Relaxed structures: F-43m InP(110) on Fd-3m Ge(110)

3 cells of InP(110) on 3 of Ge(110), with [1-1-2] along [1-1-2]; the film is strained by −3.9% and −3.9% in the plane and +3.2% along its normal. The learned potential PET-MAD placed the film on the substrate, for up to three pairs of terminations. DFT then relaxed up to 6 Å on each side of the interface, with the rest of the substrate held and the rest of the film rigid, and the same atoms of each slab alone.

The interface (66 Ge, 6 H, 33 In and 33 P atoms), relaxed in r2SCAN+rVV10:
138
Lattice="4.0008 5.658 0 -8.0016 5.658 0 0 0 60.48" pbc="T T F"
H -6 5.136 7.65
H -1.999 5.136 7.65
H 2.002 5.136 7.65
H 0.011 1.942 7.654
H -3.99 7.6 7.654
H 0.011 7.6 7.654
Ge -3.997 2.852 8.896
Ge 0.004 2.852 8.896
Ge -1.997 4.229 8.895
Ge 2.004 4.229 8.895
Ge -3.997 8.509 8.896
Ge -1.997 9.887 8.895
Ge 0.004 1.418 10.867
Ge -5.998 5.659 10.867
Ge -1.997 5.659 10.867
Ge 2.004 5.659 10.867
Ge -3.997 7.076 10.867
Ge 0.004 7.076 10.867
Ge -3.999 2.829 12.869
Ge 0.002 2.829 12.869
Ge -5.999 4.246 12.869
Ge -1.998 4.246 12.869
Ge 2.003 4.246 12.869
Ge -3.999 8.487 12.869
Ge 0 1.415 14.87
Ge -6.001 5.658 14.87
Ge -2 5.658 14.87
Ge 2 5.658 14.87
Ge -4.001 7.072 14.87
Ge 0 7.072 14.87
Ge -4.001 2.829 16.87
Ge 0 2.829 16.87
Ge -6.001 4.244 16.87
Ge -2 4.244 16.87
Ge 2 4.244 16.87
Ge -4.001 8.487 16.87
Ge 0 1.415 18.871
Ge -6.001 5.658 18.871
Ge -2 5.658 18.871
Ge 2 5.658 18.871
Ge -4.001 7.072 18.871
Ge 0 7.072 18.871
Ge -4.001 2.829 20.871
Ge 0 2.829 20.871
Ge -6.001 4.244 20.871
Ge -2 4.244 20.871
Ge 2 4.244 20.871
Ge -4.001 8.487 20.871
Ge 0 1.415 22.872
Ge -6.001 5.658 22.872
Ge -2 5.658 22.872
Ge 2 5.658 22.872
Ge -4.001 7.072 22.872
Ge 0 7.072 22.872
Ge -5.962 4.246 24.82
Ge -0.049 2.815 24.864
Ge 1.977 4.197 24.876
Ge -2.017 4.269 24.905
Ge -3.97 8.502 24.907
Ge 0.013 8.47 24.867
Ge -0.08 1.257 26.749
Ge -5.935 5.785 26.675
Ge 1.91 5.54 26.909
Ge -1.997 5.666 26.948
Ge 0.007 7.07 26.867
Ge -3.942 7.164 26.976
Ge -5.852 4.464 28.632
Ge -0.048 2.616 28.723
Ge -0.04 8.501 28.828
Ge -1.98 4.122 28.89
Ge -3.919 8.769 28.924
Ge 1.881 4.197 28.997
P -0.03 1.616 30.921
P -1.58 5.05 31.033
In -6.263 5.473 31.001
In -0.955 7.492 31.041
P -3.192 8.688 31.183
In 0.732 4.04 31.392
In -1.407 1.084 33.083
In -2.948 4.606 33.159
P -5.088 5.897 33.226
P 0.353 7.862 33.19
In -4.328 8.257 33.358
P 1.91 4.351 33.516
P -1.693 5.091 35.337
P -0.271 1.389 35.362
In 0.419 3.779 35.448
In -6.269 5.545 35.425
In -0.844 7.448 35.387
P -2.947 8.799 35.408
P 1.718 4.153 37.544
In -2.876 4.651 37.544
P -4.95 6.039 37.544
In 2.458 6.537 37.544
P 0.384 7.925 37.544
In -4.21 8.423 37.544
P -0.283 1.324 39.693
In 0.458 3.708 39.693
P -1.616 5.096 39.693
In -6.21 5.594 39.693
In -0.876 7.48 39.693
P -2.95 8.868 39.693
P 1.718 4.153 41.841
In -2.876 4.651 41.841
P -4.95 6.039 41.841
In 2.458 6.537 41.841
P 0.384 7.925 41.841
In -4.21 8.423 41.841
P -0.283 1.324 43.99
In 0.458 3.708 43.99
P -1.616 5.096 43.99
In -6.21 5.594 43.99
In -0.876 7.48 43.99
P -2.95 8.868 43.99
P 1.718 4.153 46.138
In -2.876 4.651 46.138
P -4.95 6.039 46.138
In 2.458 6.537 46.138
P 0.384 7.925 46.138
In -4.21 8.423 46.138
P -0.311 1.311 48.309
In 0.436 3.699 48.25
P -1.645 5.083 48.309
In -6.232 5.585 48.25
In -0.897 7.471 48.25
P -2.978 8.855 48.309
P 1.718 4.146 50.39
P -4.95 6.032 50.39
P 0.385 7.918 50.39
In -2.871 4.646 50.52
In 2.463 6.532 50.52
In -4.205 8.418 50.52
In 0.065 3.566 52.153
In -6.603 5.452 52.153
In -1.269 7.338 52.153
P -0.477 1.251 52.837
P -1.81 5.023 52.837
P -3.144 8.795 52.837

The strained slab of F-43m InP(110) alone (33 In and 33 P atoms), relaxed in r2SCAN+rVV10:
66
Lattice="4.0008 5.658 0 -8.0016 5.658 0 0 0 35.84" pbc="T T F"
P -0.488 1.247 6.911
P -1.822 5.019 6.911
P -3.156 8.791 6.911
In 0.067 3.565 7.591
In -6.601 5.451 7.591
In -1.267 7.337 7.591
In -2.864 4.653 9.224
In 2.47 6.539 9.224
In -4.197 8.425 9.224
P 1.718 4.15 9.368
P -4.95 6.036 9.368
P 0.385 7.922 9.368
P -0.318 1.308 11.443
P -1.651 5.08 11.443
P -2.985 8.852 11.443
In 0.434 3.696 11.506
In -6.234 5.582 11.506
In -0.899 7.468 11.506
P 1.715 4.151 13.623
In -2.879 4.649 13.623
P -4.953 6.037 13.623
In 2.456 6.535 13.623
P 0.382 7.923 13.623
In -4.212 8.421 13.623
P -0.285 1.322 15.771
In 0.455 3.706 15.771
P -1.619 5.094 15.771
In -6.213 5.592 15.771
In -0.878 7.478 15.771
P -2.952 8.866 15.771
P 1.715 4.151 17.92
In -2.879 4.649 17.92
P -4.953 6.037 17.92
In 2.456 6.535 17.92
P 0.382 7.923 17.92
In -4.212 8.421 17.92
P -0.285 1.322 20.069
In 0.455 3.706 20.069
P -1.619 5.094 20.069
In -6.213 5.592 20.069
In -0.878 7.478 20.069
P -2.952 8.866 20.069
P 1.715 4.151 22.217
In -2.879 4.649 22.217
P -4.953 6.037 22.217
In 2.456 6.535 22.217
P 0.382 7.923 22.217
In -4.212 8.421 22.217
In 0.434 3.696 24.329
In -6.234 5.582 24.329
In -0.9 7.469 24.329
P -0.314 1.309 24.388
P -1.647 5.081 24.388
P -2.981 8.853 24.388
P 1.716 4.144 26.468
P -4.952 6.03 26.468
P 0.382 7.916 26.468
In -2.873 4.644 26.598
In 2.461 6.53 26.598
In -4.207 8.416 26.598
In 0.062 3.564 28.232
In -6.606 5.45 28.232
In -1.271 7.336 28.232
P -0.479 1.249 28.916
P -1.813 5.021 28.916
P -3.146 8.793 28.916
